Relaxed structures from a DFT study of the reaction H* + H* → H2(g) (recombinative desorption) at the two atoms of one dimer (Si-H and Si-H) on otherwise Cl-covered Si(001)-2×1

They can include metastable forms and reference structures, such as a clean host or a free molecule. Learned potentials proposed many of the starting structures, and made any amorphous part.

A slab (Cl14H34Si112), relaxed in r2SCAN+rVV10 with the first 64 atoms held:
160
Lattice="15.3748 0 0 0 15.3748 0 0 0 25" pbc="T T F"
H 1.922 0.789 6
H 5.766 0.789 6
H 9.609 0.789 6
H 13.453 0.789 6
H 1.922 3.055 6
H 5.766 3.055 6
H 9.609 3.055 6
H 13.453 3.055 6
H 1.922 4.633 6
H 5.766 4.633 6
H 9.609 4.633 6
H 13.453 4.633 6
H 1.922 6.899 6
H 5.766 6.899 6
H 9.609 6.899 6
H 13.453 6.899 6
H 1.922 8.476 6
H 5.766 8.476 6
H 9.609 8.476 6
H 13.453 8.476 6
H 1.922 10.742 6
H 5.766 10.742 6
H 9.609 10.742 6
H 13.453 10.742 6
H 1.922 12.32 6
H 5.766 12.32 6
H 9.609 12.32 6
H 13.453 12.32 6
H 1.922 14.586 6
H 5.766 14.586 6
H 9.609 14.586 6
H 13.453 14.586 6
Si 1.922 1.922 6.968
Si 5.766 1.922 6.968
Si 9.609 1.922 6.968
Si 13.453 1.922 6.968
Si 1.922 5.766 6.968
Si 5.766 5.766 6.968
Si 9.609 5.766 6.968
Si 13.453 5.766 6.968
Si 1.922 9.609 6.968
Si 5.766 9.609 6.968
Si 9.609 9.609 6.968
Si 13.453 9.609 6.968
Si 1.922 13.453 6.968
Si 5.766 13.453 6.968
Si 9.609 13.453 6.968
Si 13.453 13.453 6.968
Si 0 1.922 8.327
Si 3.844 1.922 8.327
Si 7.687 1.922 8.327
Si 11.531 1.922 8.327
Si 0 5.766 8.327
Si 3.844 5.766 8.327
Si 7.687 5.766 8.327
Si 11.531 5.766 8.327
Si 0 9.609 8.327
Si 3.844 9.609 8.327
Si 7.687 9.609 8.327
Si 11.531 9.609 8.327
Si 0 13.453 8.327
Si 3.844 13.453 8.327
Si 7.687 13.453 8.327
Si 11.531 13.453 8.327
Si 3.875 0 9.684
Si 7.659 0 9.686
Si 11.56 0 9.686
Si 15.343 0 9.684
Si 3.876 3.844 9.685
Si 7.657 3.843 9.683
Si 11.562 3.843 9.683
Si 15.342 3.844 9.685
Si 3.875 7.687 9.683
Si 7.657 7.687 9.682
Si 11.562 7.687 9.682
Si 15.344 7.688 9.683
Si 3.876 11.531 9.685
Si 7.657 11.532 9.683
Si 11.562 11.532 9.683
Si 15.342 11.531 9.685
Si 1.922 0 10.963
Si 9.609 0 10.971
Si 1.922 3.844 10.963
Si 9.609 3.841 10.962
Si 1.922 7.687 10.962
Si 9.609 7.687 10.96
Si 1.922 11.532 10.963
Si 9.609 11.533 10.962
Si 5.767 0 11.12
Si 13.452 0 11.12
Si 5.768 3.845 11.121
Si 13.45 3.846 11.121
Si 5.766 7.687 11.118
Si 13.452 7.687 11.117
Si 5.768 11.529 11.121
Si 13.45 11.529 11.121
Si 1.922 1.922 12.285
Si 9.609 1.924 12.293
Si 1.922 5.766 12.284
Si 9.609 5.763 12.277
Si 1.922 9.609 12.284
Si 9.609 9.612 12.277
Si 1.922 13.453 12.286
Si 9.609 13.45 12.292
Si 5.767 1.922 12.517
Si 13.451 1.922 12.517
Si 5.773 5.769 12.518
Si 13.445 5.769 12.518
Si 5.773 9.606 12.519
Si 13.445 9.605 12.518
Si 5.767 13.452 12.517
Si 13.451 13.453 12.517
Si 0.093 1.921 13.766
Si 3.751 1.922 13.766
Si 7.778 1.924 13.775
Si 11.44 1.924 13.775
Si 0.091 5.766 13.763
Si 3.753 5.766 13.764
Si 7.793 5.781 13.766
Si 11.425 5.781 13.766
Si 0.091 9.609 13.763
Si 3.752 9.609 13.763
Si 7.793 9.593 13.766
Si 11.426 9.594 13.766
Si 0.092 13.453 13.766
Si 3.751 13.453 13.766
Si 7.778 13.451 13.774
Si 11.44 13.451 13.775
Si 0.713 0 14.98
Si 3.131 0 14.98
Si 8.399 0 14.985
Si 10.819 0 14.985
Si 0.712 3.844 14.977
Si 3.131 3.844 14.977
Si 8.399 3.855 14.973
Si 10.818 3.855 14.973
Si 0.71 7.687 14.977
Si 3.133 7.687 14.977
Si 8.404 7.687 15.011
Si 10.814 7.687 15.012
Si 0.712 11.53 14.977
Si 3.131 11.53 14.977
Si 8.399 11.52 14.973
Si 10.819 11.52 14.973
H 7.851 7.687 16.393
H 11.367 7.687 16.394
Cl 0.008 0 16.915
Cl 3.835 0.001 16.915
Cl 7.699 -0.001 16.922
Cl 11.52 0 16.921
Cl 0.01 3.843 16.913
Cl 3.832 3.844 16.914
Cl 7.7 3.901 16.914
Cl 11.517 3.902 16.914
Cl 3.868 7.688 16.904
Cl 15.35 7.687 16.904
Cl 0.011 11.531 16.914
Cl 3.831 11.532 16.914
Cl 7.699 11.474 16.914
Cl 11.519 11.475 16.914
